Relaxed structures from a DFT study of Mn at the Σ9 (221)[1-10] symmetric tilt grain boundary in fcc Cu

They can include metastable forms and reference structures, such as a clean host or a free molecule. Learned potentials proposed many of the starting structures, and made any amorphous part.

A periodic cell (Cu159Mn, net moment 4.2 μB), relaxed in r2SCAN with the first 24 atoms held:
160
Lattice="5.0567 7.5851 0 -5.0567 7.5851 0 0 0 24.3459" pbc="T T T"
Cu 0 0.867 0.545
Cu -2.528 8.452 0.545
Cu 0 8.452 0.545
Cu 2.528 8.452 0.545
Cu -1.264 2.915 1.049
Cu 1.264 2.915 1.049
Cu -1.264 10.5 1.049
Cu 1.264 10.5 1.049
Cu -2.529 5.087 1.557
Cu 0 5.087 1.557
Cu 2.529 5.087 1.557
Cu 0 12.672 1.557
Cu -3.793 8.88 22.789
Cu -1.264 8.88 22.789
Cu 1.264 8.88 22.789
Cu 3.793 8.88 22.789
Cu -2.529 6.708 23.297
Cu 0 6.707 23.297
Cu 2.529 6.708 23.297
Cu 0 14.293 23.297
Cu -1.264 4.66 23.801
Cu 1.264 4.66 23.801
Cu -1.264 12.245 23.801
Cu 1.264 12.245 23.801
Cu -3.789 7.138 2.216
Cu -1.261 7.138 2.216
Cu 1.268 7.139 2.216
Cu 3.796 7.14 2.216
Cu 0.008 1.67 2.858
Cu -2.521 9.253 2.858
Cu 0.007 9.255 2.858
Cu 2.536 9.256 2.858
Cu -1.257 3.805 3.384
Cu 1.273 3.805 3.38
Cu -1.257 11.39 3.381
Cu 1.273 11.39 3.384
Cu -2.519 5.895 3.99
Cu 0.009 5.895 3.988
Cu 2.538 5.892 3.979
Cu 0.009 13.48 3.988
Cu -3.78 7.983 4.62
Cu -1.251 7.983 4.62
Cu 1.277 7.985 4.617
Cu 3.806 7.986 4.616
Cu 0.019 2.53 5.182
Cu -2.514 10.11 5.186
Cu 0.011 10.114 5.182
Cu 2.543 10.113 5.188
Cu -1.249 4.634 5.773
Cu 1.279 4.631 5.766
Cu -1.246 12.216 5.766
Cu 1.281 12.219 5.773
Cu -2.509 6.719 6.401
Cu 0.021 6.721 6.402
Cu 2.549 6.709 6.381
Cu 0.018 14.306 6.402
Cu -3.768 8.828 6.977
Cu -1.247 8.828 6.977
Cu 1.277 8.832 6.971
Cu 3.822 8.832 6.97
Cu 0.019 3.362 7.544
Cu 0.025 10.947 7.544
Cu -2.507 10.954 7.543
Cu 2.55 10.949 7.554
Cu 1.274 5.44 8.177
Cu -1.244 5.455 8.185
Cu -1.224 13.025 8.177
Cu 1.295 13.039 8.184
Cu -5.002 7.547 8.792
Cu -2.502 7.549 8.789
Cu -0.003 7.548 8.792
Mn 2.554 7.545 8.832
Cu -1.225 2.125 9.324
Cu 1.296 2.108 9.31
Cu -1.241 9.694 9.31
Cu 1.279 9.712 9.324
Cu 2.559 4.224 9.949
Cu -2.498 4.225 9.961
Cu 0.032 4.226 9.955
Cu 0.029 11.812 9.956
Cu -3.759 6.271 10.632
Cu -1.237 6.271 10.632
Cu 1.283 6.246 10.668
Cu 3.834 6.248 10.667
Cu 0.032 0.864 11.118
Cu 0.044 8.449 11.118
Cu -2.49 8.45 11.118
Cu 2.566 8.476 11.2
Cu -1.22 2.932 11.637
Cu 1.302 2.912 11.629
Cu -1.229 10.497 11.629
Cu 1.292 10.517 11.637
Cu -2.507 6.727 12.73
Cu 0.013 6.729 12.737
Cu 2.55 6.705 12.744
Cu 0.03 14.313 12.738
Cu -1.244 4.675 13.227
Cu 1.28 4.665 13.222
Cu -1.237 12.25 13.222
Cu 1.287 12.26 13.228
Cu 0.026 2.497 13.738
Cu -2.502 10.084 13.736
Cu 0.027 10.083 13.739
Cu 2.555 10.086 13.736
Cu -3.77 8.033 14.405
Cu -1.243 8.033 14.405
Cu 1.288 8.031 14.402
Cu 3.813 8.031 14.402
Cu -2.509 5.911 15.041
Cu 0.021 5.91 15.041
Cu 2.547 5.905 15.043
Cu 0.017 13.495 15.041
Cu -1.245 3.777 15.563
Cu 1.283 3.773 15.563
Cu -1.244 11.358 15.563
Cu 1.284 11.362 15.563
Cu 0.017 1.685 16.172
Cu -2.51 9.271 16.173
Cu 0.019 9.27 16.172
Cu 2.546 9.271 16.171
Cu -3.778 7.177 16.801
Cu -1.249 7.177 16.801
Cu 1.279 7.177 16.8
Cu 3.807 7.177 16.801
Cu -2.514 5.049 17.37
Cu 0.015 5.049 17.37
Cu 2.543 5.047 17.37
Cu 0.014 12.634 17.37
Cu -1.251 2.942 17.952
Cu 1.277 2.941 17.953
Cu -1.251 10.526 17.953
Cu 1.278 10.527 17.952
Cu 0.011 0.853 18.578
Cu -2.518 8.438 18.578
Cu 0.011 8.438 18.578
Cu 2.539 8.438 18.577
Cu -3.783 6.33 19.159
Cu -1.254 6.33 19.159
Cu 1.274 6.33 19.159
Cu 3.802 6.33 19.159
Cu -2.519 4.202 19.729
Cu 0.009 4.202 19.729
Cu 2.537 4.202 19.73
Cu 0.009 11.787 19.729
Cu -1.258 2.11 20.36
Cu 1.27 2.11 20.36
Cu -1.259 9.695 20.36
Cu 1.27 9.695 20.36
Cu 0.005 0.018 20.964
Cu -2.523 7.603 20.963
Cu 0.006 7.603 20.964
Cu 2.534 7.604 20.963
Cu -1.26 5.467 21.488
Cu 1.269 5.468 21.488
Cu -1.26 13.053 21.488
Cu 1.269 13.052 21.488
Cu 0.002 3.349 22.131
Cu -2.526 10.934 22.132
Cu 0.002 10.934 22.131
Cu 2.53 10.934 22.131

A periodic cell (Cu159Mn, net moment 4.4 μB), relaxed in r2SCAN with the first 24 atoms held:
160
Lattice="5.0567 7.5851 0 -5.0567 7.5851 0 0 0 24.3459" pbc="T T T"
Cu 0 0.867 0.545
Cu -2.528 8.452 0.545
Cu 0 8.452 0.545
Cu 2.528 8.452 0.545
Cu -1.264 2.915 1.049
Cu 1.264 2.915 1.049
Cu -1.264 10.5 1.049
Cu 1.264 10.5 1.049
Cu -2.529 5.087 1.557
Cu 0 5.087 1.557
Cu 2.529 5.087 1.557
Cu 0 12.672 1.557
Cu -3.793 8.88 22.789
Cu -1.264 8.88 22.789
Cu 1.264 8.88 22.789
Cu 3.793 8.88 22.789
Cu -2.529 6.708 23.297
Cu 0 6.707 23.297
Cu 2.529 6.708 23.297
Cu 0 14.293 23.297
Cu -1.264 4.66 23.801
Cu 1.264 4.66 23.801
Cu -1.264 12.245 23.801
Cu 1.264 12.245 23.801
Cu -3.79 7.143 2.216
Cu -1.261 7.143 2.217
Cu 1.268 7.142 2.214
Cu 3.796 7.143 2.214
Cu 0.007 1.676 2.858
Cu -2.521 9.261 2.859
Cu 0.007 9.261 2.858
Cu 2.536 9.262 2.857
Cu -1.256 3.812 3.384
Cu 1.272 3.811 3.385
Cu -1.257 11.396 3.385
Cu 1.271 11.397 3.384
Cu -2.519 5.906 3.983
Cu 0.01 5.905 3.986
Cu 2.537 5.904 3.986
Cu 0.008 13.49 3.986
Cu -3.78 7.998 4.62
Cu -1.251 7.998 4.62
Cu 1.277 7.997 4.615
Cu 3.804 7.997 4.616
Cu 0.015 2.539 5.19
Cu -2.514 10.122 5.193
Cu 0.013 10.124 5.19
Cu 2.542 10.125 5.188
Cu 1.281 4.648 5.77
Cu -1.249 4.652 5.765
Cu -1.251 12.232 5.77
Cu 1.28 12.237 5.766
Cu -2.51 6.743 6.392
Cu 0.02 6.74 6.393
Cu 2.547 6.738 6.392
Cu 0.017 14.326 6.393
Cu -3.773 8.844 6.988
Cu -1.245 8.844 6.988
Cu 1.284 8.844 6.976
Cu 3.812 8.843 6.977
Cu 0.02 3.387 7.542
Cu 0.021 10.972 7.542
Cu 2.549 10.977 7.54
Cu -2.508 10.966 7.553
Cu -1.242 5.491 8.164
Cu 1.288 5.484 8.169
Cu -1.24 13.07 8.169
Cu 1.29 13.077 8.165
Cu -5.032 7.575 8.792
Cu -2.502 7.581 8.81
Cu 0.027 7.575 8.791
Cu 2.554 7.57 8.785
Cu -1.242 2.123 9.303
Cu 1.29 2.113 9.333
Cu -1.236 9.698 9.333
Cu 1.296 9.709 9.302
Cu 0.02 4.243 9.915
Cu 2.559 4.239 9.931
Cu -2.499 4.251 9.929
Cu 0.04 11.829 9.915
Cu -3.766 6.293 10.601
Cu -1.227 6.293 10.599
Cu 1.298 6.283 10.611
Cu 3.822 6.283 10.611
Cu -0.005 0.891 11.139
Cu 0.076 8.476 11.139
Cu 2.564 8.461 11.121
Mn -2.493 8.492 11.363
Cu -1.247 2.944 11.61
Cu 1.254 3.017 11.622
Cu 1.316 10.529 11.609
Cu -1.186 10.603 11.622
Cu -2.503 6.529 12.741
Cu 0.005 6.686 12.702
Cu 2.552 6.714 12.714
Cu 0.044 14.271 12.703
Cu -1.205 4.595 13.282
Cu 1.3 4.681 13.271
Cu 1.255 12.181 13.28
Cu -1.25 12.265 13.271
Cu 0.038 2.452 13.717
Cu 0.017 10.038 13.718
Cu 2.556 10.035 13.725
Cu -2.501 10.087 13.715
Cu -3.747 7.995 14.356
Cu -1.262 7.995 14.355
Cu 1.278 7.996 14.39
Cu 3.826 7.995 14.391
Cu 0.014 5.899 15.048
Cu 0.029 13.483 15.048
Cu -2.507 5.865 15.067
Cu 2.55 5.906 15.055
Cu -1.242 3.733 15.581
Cu 1.282 3.756 15.569
Cu -1.242 11.341 15.57
Cu 1.282 11.318 15.58
Cu -2.509 9.248 16.149
Cu 0.027 1.652 16.155
Cu 0.011 9.237 16.155
Cu 2.548 9.233 16.164
Cu -3.773 7.162 16.797
Cu -1.251 7.162 16.796
Cu 1.277 7.159 16.806
Cu 3.813 7.158 16.806
Cu -2.513 5.026 17.382
Cu 0.013 5.032 17.373
Cu 2.543 5.032 17.373
Cu 0.018 12.617 17.374
Cu 1.279 2.921 17.946
Cu -1.25 10.506 17.946
Cu -1.249 2.915 17.952
Cu 1.278 10.501 17.952
Cu 0.014 0.838 18.577
Cu -2.517 8.425 18.572
Cu 0.011 8.423 18.577
Cu 2.541 8.42 18.58
Cu -3.781 6.318 19.16
Cu -1.254 6.318 19.16
Cu 1.274 6.316 19.161
Cu 3.805 6.315 19.161
Cu -2.518 4.187 19.732
Cu 0.01 4.188 19.728
Cu 2.538 4.188 19.727
Cu 0.01 11.773 19.728
Cu -1.257 2.099 20.361
Cu 1.271 2.1 20.358
Cu -1.258 9.685 20.358
Cu 1.271 9.684 20.361
Cu 0.006 0.01 20.964
Cu -2.522 7.597 20.963
Cu 0.006 7.595 20.964
Cu 2.534 7.594 20.965
Cu -1.259 5.461 21.488
Cu 1.269 5.46 21.488
Cu -1.259 13.046 21.488
Cu 1.269 13.047 21.488
Cu 0.003 3.346 22.131
Cu -2.526 10.931 22.13
Cu 0.002 10.931 22.131
Cu 2.531 10.931 22.133

A periodic cell (Cu159Mn, net moment 4.3 μB), relaxed in r2SCAN with the first 24 atoms held:
160
Lattice="5.0567 7.5851 0 -5.0567 7.5851 0 0 0 24.3459" pbc="T T T"
Cu 0 0.867 0.545
Cu -2.528 8.452 0.545
Cu 0 8.452 0.545
Cu 2.528 8.452 0.545
Cu -1.264 2.915 1.049
Cu 1.264 2.915 1.049
Cu -1.264 10.5 1.049
Cu 1.264 10.5 1.049
Cu -2.529 5.087 1.557
Cu 0 5.087 1.557
Cu 2.529 5.087 1.557
Cu 0 12.672 1.557
Cu -3.793 8.88 22.789
Cu -1.264 8.88 22.789
Cu 1.264 8.88 22.789
Cu 3.793 8.88 22.789
Cu -2.529 6.708 23.297
Cu 0 6.707 23.297
Cu 2.529 6.708 23.297
Cu 0 14.293 23.297
Cu -1.264 4.66 23.801
Cu 1.264 4.66 23.801
Cu -1.264 12.245 23.801
Cu 1.264 12.245 23.801
Cu -3.789 7.138 2.214
Cu -1.261 7.137 2.213
Cu 1.268 7.138 2.214
Cu 3.796 7.138 2.213
Cu 0.007 1.668 2.858
Cu -2.521 9.251 2.855
Cu 0.007 9.251 2.855
Cu 2.536 9.254 2.858
Cu -1.257 3.801 3.385
Cu 1.271 3.801 3.383
Cu -1.257 11.386 3.376
Cu 1.272 11.386 3.383
Cu -2.519 5.89 3.985
Cu 0.009 5.89 3.985
Cu 2.537 5.891 3.983
Cu 0.009 13.476 3.982
Cu -3.78 7.979 4.614
Cu -1.252 7.976 4.614
Cu 1.277 7.979 4.615
Cu 3.805 7.981 4.615
Cu 0.014 2.521 5.189
Cu -2.513 10.103 5.179
Cu 0.013 10.103 5.179
Cu 2.543 10.106 5.189
Cu -1.249 4.628 5.772
Cu 1.279 4.628 5.768
Cu -1.249 12.209 5.753
Cu 1.28 12.213 5.768
Cu -2.51 6.711 6.395
Cu 0.019 6.711 6.395
Cu 2.547 6.712 6.389
Cu 0.018 14.298 6.389
Cu -3.772 8.816 6.97
Cu -1.244 8.812 6.971
Cu 1.283 8.816 6.97
Cu 3.812 8.819 6.976
Cu 0.02 3.361 7.549
Cu -2.51 10.934 7.526
Cu 0.023 10.934 7.525
Cu 2.55 10.946 7.549
Cu -1.24 5.456 8.181
Cu 1.288 5.455 8.18
Cu -1.239 13.02 8.152
Cu 1.29 13.041 8.179
Cu -2.501 7.541 8.788
Cu 0.025 7.541 8.788
Cu 2.555 7.534 8.78
Cu 0.026 15.12 8.779
Cu -1.237 2.084 9.312
Cu 1.282 2.076 9.3
Cu -1.237 9.668 9.299
Cu 1.301 9.661 9.301
Cu -2.489 4.206 9.947
Cu 0.021 4.207 9.947
Cu 2.531 4.164 9.9
Cu 0.058 11.749 9.899
Cu -3.735 6.256 10.636
Cu -1.233 6.268 10.627
Cu 1.268 6.258 10.637
Mn 3.822 6.184 10.678
Cu 0.048 0.864 11.12
Cu 2.552 8.45 11.122
Cu -2.485 8.462 11.123
Cu 0.029 8.463 11.124
Cu -1.229 2.904 11.632
Cu 1.298 2.923 11.625
Cu -1.23 10.54 11.616
Cu 1.299 10.509 11.625
Cu -2.496 6.738 12.734
Cu 0.014 6.737 12.734
Cu 2.525 6.756 12.769
Cu 0.051 14.342 12.769
Cu -1.24 4.673 13.21
Cu 1.289 4.681 13.213
Cu -1.24 12.284 13.23
Cu 1.287 12.266 13.213
Cu 0.031 2.506 13.735
Cu -2.496 10.099 13.729
Cu 0.023 10.098 13.729
Cu 2.552 10.091 13.735
Cu -1.241 8.046 14.407
Cu 3.816 8.046 14.419
Cu -3.756 8.052 14.422
Cu 1.275 8.052 14.422
Cu -2.507 5.916 15.036
Cu 0.02 5.916 15.036
Cu 2.547 5.918 15.053
Cu 0.023 13.503 15.053
Cu -1.244 3.782 15.556
Cu 1.286 3.783 15.558
Cu -1.244 11.369 15.564
Cu 1.283 11.368 15.558
Cu 0.02 1.697 16.177
Cu -2.505 9.285 16.179
Cu 0.016 9.285 16.178
Cu 2.547 9.282 16.177
Cu -3.775 7.185 16.804
Cu -1.248 7.184 16.8
Cu 1.279 7.185 16.805
Cu 3.809 7.185 16.808
Cu -2.513 5.054 17.366
Cu 0.015 5.054 17.367
Cu 2.544 5.053 17.374
Cu 0.015 12.638 17.374
Cu -1.25 2.949 17.953
Cu 1.279 2.949 17.954
Cu -1.249 10.535 17.96
Cu 1.279 10.534 17.954
Cu 0.012 0.86 18.581
Cu -2.516 8.444 18.579
Cu 0.012 8.444 18.579
Cu 2.54 8.445 18.581
Cu -3.781 6.334 19.159
Cu -1.253 6.333 19.158
Cu 1.275 6.334 19.159
Cu 3.803 6.334 19.162
Cu -2.518 4.206 19.73
Cu 0.01 4.206 19.73
Cu 2.538 4.206 19.732
Cu 0.01 11.791 19.732
Cu -1.257 2.114 20.362
Cu 1.271 2.114 20.361
Cu -1.257 9.698 20.362
Cu 1.271 9.699 20.361
Cu 0.006 0.021 20.965
Cu -2.522 7.605 20.964
Cu 0.006 7.605 20.964
Cu 2.534 7.606 20.965
Cu -1.259 5.469 21.488
Cu 1.269 5.47 21.489
Cu -1.259 13.054 21.49
Cu 1.27 13.055 21.489
Cu 0.003 3.35 22.132
Cu -2.526 10.935 22.133
Cu 0.002 10.935 22.133
Cu 2.53 10.935 22.132

A periodic cell (Cu159Mn, net moment 4.3 μB), relaxed in r2SCAN with the first 24 atoms held:
160
Lattice="5.0567 7.5851 0 -5.0567 7.5851 0 0 0 24.3459" pbc="T T T"
Cu 0 0.867 0.545
Cu -2.528 8.452 0.545
Cu 0 8.452 0.545
Cu 2.528 8.452 0.545
Cu -1.264 2.915 1.049
Cu 1.264 2.915 1.049
Cu -1.264 10.5 1.049
Cu 1.264 10.5 1.049
Cu -2.529 5.087 1.557
Cu 0 5.087 1.557
Cu 2.529 5.087 1.557
Cu 0 12.672 1.557
Cu -3.793 8.88 22.789
Cu -1.264 8.88 22.789
Cu 1.264 8.88 22.789
Cu 3.793 8.88 22.789
Cu -2.529 6.708 23.297
Cu 0 6.707 23.297
Cu 2.529 6.708 23.297
Cu 0 14.293 23.297
Cu -1.264 4.66 23.801
Cu 1.264 4.66 23.801
Cu -1.264 12.245 23.801
Cu 1.264 12.245 23.801
Cu -3.789 7.14 2.216
Cu -1.261 7.14 2.217
Cu 1.268 7.14 2.216
Cu 3.796 7.14 2.216
Cu 0.007 1.672 2.859
Cu -2.521 9.258 2.854
Cu 0.007 9.257 2.859
Cu 2.535 9.257 2.859
Cu -1.257 3.806 3.385
Cu 1.271 3.806 3.384
Cu -1.257 11.391 3.385
Cu 1.272 11.391 3.385
Cu -2.52 5.895 3.988
Cu 0.008 5.896 3.988
Cu 2.537 5.897 3.987
Cu 0.009 13.481 3.987
Cu -3.778 7.99 4.615
Cu -1.254 7.989 4.615
Cu 1.277 7.988 4.618
Cu 3.805 7.988 4.618
Cu 0.014 2.531 5.191
Cu -2.515 10.116 5.185
Cu 0.013 10.116 5.191
Cu 2.542 10.115 5.191
Cu -1.249 4.634 5.775
Cu 1.279 4.636 5.772
Cu -1.249 12.221 5.772
Cu 1.278 12.219 5.775
Cu -2.51 6.721 6.394
Cu 0.013 6.725 6.389
Cu 2.546 6.723 6.394
Cu 0.023 14.31 6.388
Cu -3.772 8.834 6.973
Cu -1.246 8.833 6.973
Cu 1.282 8.831 6.977
Cu 3.812 8.832 6.977
Cu 0.023 3.373 7.559
Cu -2.507 10.956 7.553
Cu 0.019 10.958 7.56
Cu 2.549 10.954 7.555
Cu -1.243 5.458 8.185
Cu 1.279 5.464 8.176
Cu -1.231 13.049 8.175
Cu 1.291 13.043 8.184
Cu -5.027 7.553 8.766
Cu -2.504 7.551 8.77
Cu 0.02 7.553 8.768
Cu 2.553 7.554 8.778
Cu -1.241 2.1 9.315
Cu 1.281 2.092 9.314
Cu -1.228 9.677 9.313
Cu 1.294 9.685 9.315
Cu -2.499 4.211 9.964
Cu 0.01 4.217 9.982
Cu 0.048 11.801 9.982
Mn 2.558 4.235 10.053
Cu -3.755 6.273 10.611
Cu -1.24 6.274 10.611
Cu 1.269 6.326 10.602
Cu 3.849 6.326 10.601
Cu 0.031 0.85 11.11
Cu -2.493 8.427 11.1
Cu 0.041 8.437 11.111
Cu 2.564 8.451 11.126
Cu -1.234 2.894 11.647
Cu 1.302 10.48 11.646
Cu 1.274 2.834 11.68
Cu -1.207 10.421 11.68
Cu -2.507 6.708 12.719
Cu 0.015 6.705 12.718
Cu 2.55 6.69 12.701
Cu 0.027 14.29 12.717
Cu -1.246 4.658 13.225
Cu 1.283 4.651 13.199
Cu -1.24 12.236 13.2
Cu 1.288 12.243 13.226
Cu 0.012 2.498 13.772
Cu -2.502 10.085 13.765
Cu 0.04 10.081 13.772
Cu 2.554 10.078 13.751
Cu -3.773 8.023 14.391
Cu -1.241 8.023 14.392
Cu 1.29 8.013 14.385
Cu 3.811 8.014 14.385
Cu -2.509 5.908 15.034
Cu 0.021 5.901 15.031
Cu 2.547 5.897 15.022
Cu 0.017 13.486 15.031
Cu -1.248 3.776 15.572
Cu 1.282 3.776 15.567
Cu -1.243 11.361 15.568
Cu 1.287 11.361 15.573
Cu 0.016 1.675 16.171
Cu -2.51 9.262 16.17
Cu 0.02 9.26 16.172
Cu 2.546 9.261 16.165
Cu -3.779 7.171 16.795
Cu -1.248 7.17 16.795
Cu 1.28 7.169 16.791
Cu 3.806 7.169 16.791
Cu -2.514 5.049 17.372
Cu 0.014 5.046 17.37
Cu 2.543 5.047 17.366
Cu 0.015 12.632 17.37
Cu -1.251 2.937 17.951
Cu 1.277 2.937 17.951
Cu -1.25 10.522 17.951
Cu 1.278 10.522 17.952
Cu 0.01 0.848 18.575
Cu -2.518 8.434 18.575
Cu 0.011 8.433 18.575
Cu 2.539 8.433 18.573
Cu -3.782 6.328 19.159
Cu -1.254 6.328 19.159
Cu 1.274 6.327 19.156
Cu 3.803 6.327 19.156
Cu -2.519 4.199 19.729
Cu 0.009 4.199 19.728
Cu 2.538 4.2 19.726
Cu 0.01 11.784 19.729
Cu -1.259 2.107 20.358
Cu 1.27 2.107 20.358
Cu -1.258 9.693 20.358
Cu 1.271 9.692 20.358
Cu 0.005 0.017 20.963
Cu -2.523 7.602 20.963
Cu 0.006 7.601 20.963
Cu 2.534 7.601 20.962
Cu -1.26 5.466 21.488
Cu 1.269 5.466 21.487
Cu -1.259 13.051 21.487
Cu 1.269 13.051 21.488
Cu 0.002 3.349 22.13
Cu -2.526 10.934 22.13
Cu 0.002 10.933 22.13
Cu 2.53 10.933 22.131

A periodic cell (Cu159Mn, net moment 4.2 μB), relaxed in r2SCAN with the first 24 atoms held:
160
Lattice="5.0567 7.5851 0 -5.0567 7.5851 0 0 0 24.3459" pbc="T T T"
Cu 0 0.867 0.545
Cu -2.528 8.452 0.545
Cu 0 8.452 0.545
Cu 2.528 8.452 0.545
Cu -1.264 2.915 1.049
Cu 1.264 2.915 1.049
Cu -1.264 10.5 1.049
Cu 1.264 10.5 1.049
Cu -2.529 5.087 1.557
Cu 0 5.087 1.557
Cu 2.529 5.087 1.557
Cu 0 12.672 1.557
Cu -3.793 8.88 22.789
Cu -1.264 8.88 22.789
Cu 1.264 8.88 22.789
Cu 3.793 8.88 22.789
Cu -2.529 6.708 23.297
Cu 0 6.707 23.297
Cu 2.529 6.708 23.297
Cu 0 14.293 23.297
Cu -1.264 4.66 23.801
Cu 1.264 4.66 23.801
Cu -1.264 12.245 23.801
Cu 1.264 12.245 23.801
Cu -3.79 7.141 2.216
Cu -1.261 7.139 2.205
Cu 1.268 7.141 2.215
Cu 3.796 7.142 2.217
Cu 0.007 1.672 2.86
Cu -2.521 9.257 2.856
Cu 0.008 9.258 2.856
Cu 2.536 9.258 2.86
Cu -1.257 3.806 3.384
Cu 1.272 3.808 3.383
Cu -1.257 11.394 3.382
Cu 1.272 11.393 3.383
Cu -2.517 5.901 3.981
Cu 0.008 5.9 3.981
Cu 2.538 5.902 3.987
Cu 0.009 13.486 3.986
Cu -3.78 7.99 4.621
Cu -1.251 7.984 4.604
Cu 1.277 7.99 4.621
Cu 3.806 7.99 4.623
Cu 0.015 2.532 5.193
Cu -2.515 10.118 5.183
Cu 0.015 10.118 5.182
Cu 2.542 10.117 5.193
Cu -1.248 4.641 5.768
Cu 1.275 4.646 5.761
Cu -1.249 12.229 5.766
Cu 1.286 12.232 5.761
Cu -2.511 6.725 6.393
Cu 0.02 6.725 6.392
Cu 2.547 6.728 6.401
Cu 0.018 14.313 6.401
Cu -3.77 8.837 6.987
Cu -1.243 8.822 6.952
Cu 1.282 8.837 6.987
Cu 3.813 8.836 6.984
Cu -2.519 10.972 7.53
Cu 0.034 10.972 7.529
Cu 2.555 10.969 7.55
Cu 0.018 3.383 7.55
Cu -1.24 5.473 8.178
Cu 1.292 5.464 8.178
Cu -1.239 13.048 8.186
Cu 1.286 13.05 8.178
Cu -2.518 7.545 8.79
Cu 0.042 7.544 8.788
Cu -5.037 7.558 8.792
Cu 2.56 7.557 8.791
Cu -1.237 2.115 9.315
Cu 1.264 2.114 9.319
Mn -1.237 9.695 9.328
Cu 1.32 9.698 9.319
Cu -2.494 4.244 9.957
Cu 0.025 4.245 9.958
Cu 2.546 4.256 9.969
Cu 0.042 11.84 9.967
Cu -3.758 6.301 10.62
Cu -1.234 6.306 10.612
Cu 1.291 6.302 10.619
Cu 3.824 6.291 10.624
Cu 0.029 0.872 11.137
Cu 2.572 8.457 11.136
Cu -2.509 8.458 11.184
Cu 0.052 8.458 11.181
Cu -1.23 2.924 11.626
Cu 1.297 2.925 11.628
Cu 1.3 10.51 11.628
Cu -1.23 10.532 11.669
Cu -2.501 6.674 12.728
Cu 0.017 6.676 12.727
Cu 2.545 6.703 12.722
Cu 0.028 14.288 12.723
Cu -1.242 4.639 13.244
Cu 1.29 4.651 13.239
Cu 1.282 12.235 13.239
Cu -1.243 12.259 13.26
Cu 0.027 2.477 13.731
Cu -2.504 10.07 13.744
Cu 0.029 10.07 13.745
Cu 2.554 10.062 13.731
Cu -3.766 8.011 14.39
Cu -1.242 8.011 14.389
Cu 1.282 8.011 14.39
Cu 3.815 8.011 14.394
Cu -2.507 5.895 15.046
Cu 0.017 5.895 15.046
Cu 2.544 5.903 15.046
Cu 0.023 13.488 15.047
Cu -1.245 3.756 15.569
Cu 1.282 3.761 15.567
Cu -1.245 11.347 15.572
Cu 1.285 11.346 15.568
Cu 0.019 1.667 16.165
Cu -2.509 9.254 16.167
Cu 0.018 9.253 16.168
Cu 2.546 9.252 16.165
Cu -3.776 7.166 16.801
Cu -1.249 7.166 16.801
Cu 1.278 7.166 16.801
Cu 3.808 7.166 16.802
Cu -2.514 5.038 17.373
Cu 0.014 5.038 17.372
Cu 2.543 5.039 17.373
Cu 0.015 12.624 17.373
Cu -1.251 2.928 17.951
Cu 1.278 2.929 17.95
Cu -1.251 10.515 17.953
Cu 1.278 10.515 17.95
Cu 0.011 0.844 18.577
Cu -2.518 8.43 18.578
Cu 0.011 8.429 18.578
Cu 2.539 8.429 18.577
Cu -3.782 6.322 19.159
Cu -1.254 6.322 19.16
Cu 1.274 6.322 19.16
Cu 3.803 6.322 19.16
Cu -2.519 4.194 19.729
Cu 0.009 4.194 19.729
Cu 2.538 4.194 19.73
Cu 0.009 11.78 19.73
Cu -1.258 2.104 20.36
Cu 1.27 2.104 20.36
Cu -1.258 9.69 20.36
Cu 1.27 9.689 20.36
Cu 0.006 0.013 20.964
Cu -2.523 7.599 20.964
Cu 0.006 7.599 20.964
Cu 2.534 7.599 20.964
Cu -1.26 5.463 21.488
Cu 1.269 5.464 21.488
Cu -1.26 13.049 21.489
Cu 1.269 13.049 21.488
Cu 0.002 3.347 22.131
Cu -2.527 10.932 22.131
Cu 0.002 10.932 22.131
Cu 2.531 10.932 22.132
